Relaxed structures from a DFT study of the aqueous cleavage of the Si-C bond of Si(OH)3-CH2Cl (a cluster model of a low-k film, as made or after a plasma) by HF; 3 further explicit waters

They can include metastable forms and fragments. Learned potentials proposed many of the starting structures.

The reactants' complex (1 C, 1 Cl, 1 F, 12 H, 6 O and 1 Si atoms, singlet), relaxed in B3LYP-D4 in a continuum of water:
22
pbc="F F F"
O -1.49 0.471 0.3
Si -0.931 -0.167 -1.088
O -0.448 -1.71 -0.71
O 0.279 0.679 -1.779
C -2.338 -0.277 -2.312
Cl -2.938 1.364 -2.824
F 2.675 0.594 -0.647
O 0.054 2.037 1.911
O 2.114 0.271 1.624
O 0.835 -2.07 1.725
H -0.931 1.051 0.872
H -0.062 -2.26 -1.41
H 1.186 0.662 -1.385
H -2.035 -0.802 -3.228
H -3.198 -0.805 -1.879
H 2.436 0.44 0.405
H -0.31 2.189 2.799
H 0.239 2.923 1.557
H 1.404 0.933 1.817
H 1.672 -0.625 1.702
H 1.417 -2.844 1.691
H 0.371 -2.054 0.857

The products' complex (1 C, 1 Cl, 1 F, 12 H, 6 O and 1 Si atoms, singlet), relaxed in B3LYP-D4 in a continuum of water:
22
pbc="F F F"
O 0.234 -0.017 1.919
Si 0.011 -1.523 1.37
O -1.506 -2.027 1.612
O 0.46 -1.732 -0.175
C -0.729 1.485 -1.286
Cl -2.053 2.228 -0.298
F 0.892 -2.53 2.282
O 2.397 -0.192 -1.3
O -3.48 -0.743 0.329
O 2.303 1.38 0.979
H 2.113 0.222 -2.131
H -2.243 -1.562 1.13
H 1.178 -1.186 -0.583
H -0.699 2.008 -2.248
H 0.207 1.61 -0.734
H 1.002 0.533 1.593
H 3.229 -0.645 -1.513
H -0.966 0.424 -1.419
H -3.186 0.168 0.147
H -3.645 -1.126 -0.547
H 2.425 0.932 0.111
H 2.054 2.292 0.762

An intermediate (1 C, 1 Cl, 1 F, 12 H, 6 O and 1 Si atoms, singlet), relaxed in B3LYP-D4 in a continuum of water:
22
pbc="F F F"
O 0.703 -1.299 -0.738
Si 0.15 -0.927 0.816
O 0.618 0.526 1.548
O -1.245 -0.047 0.158
C -0.853 -2.259 1.74
Cl -2.596 -2.514 1.255
F 1.575 -1.687 1.509
O 0.539 3.023 0.451
O 0.752 0.462 -2.813
O -0.886 1.856 -1.372
H 0.627 2.15 0.914
H 1.442 0.434 2.048
H -1.98 -0.611 -0.127
H -0.873 -2.034 2.816
H -0.376 -3.239 1.613
H 1.518 -1.823 -0.733
H 1.441 3.272 0.196
H -0.313 2.451 -0.779
H 0.367 0.061 -3.608
H 0.756 -0.255 -2.126
H -0.258 1.432 -2.051
H -1.108 1.027 -0.716
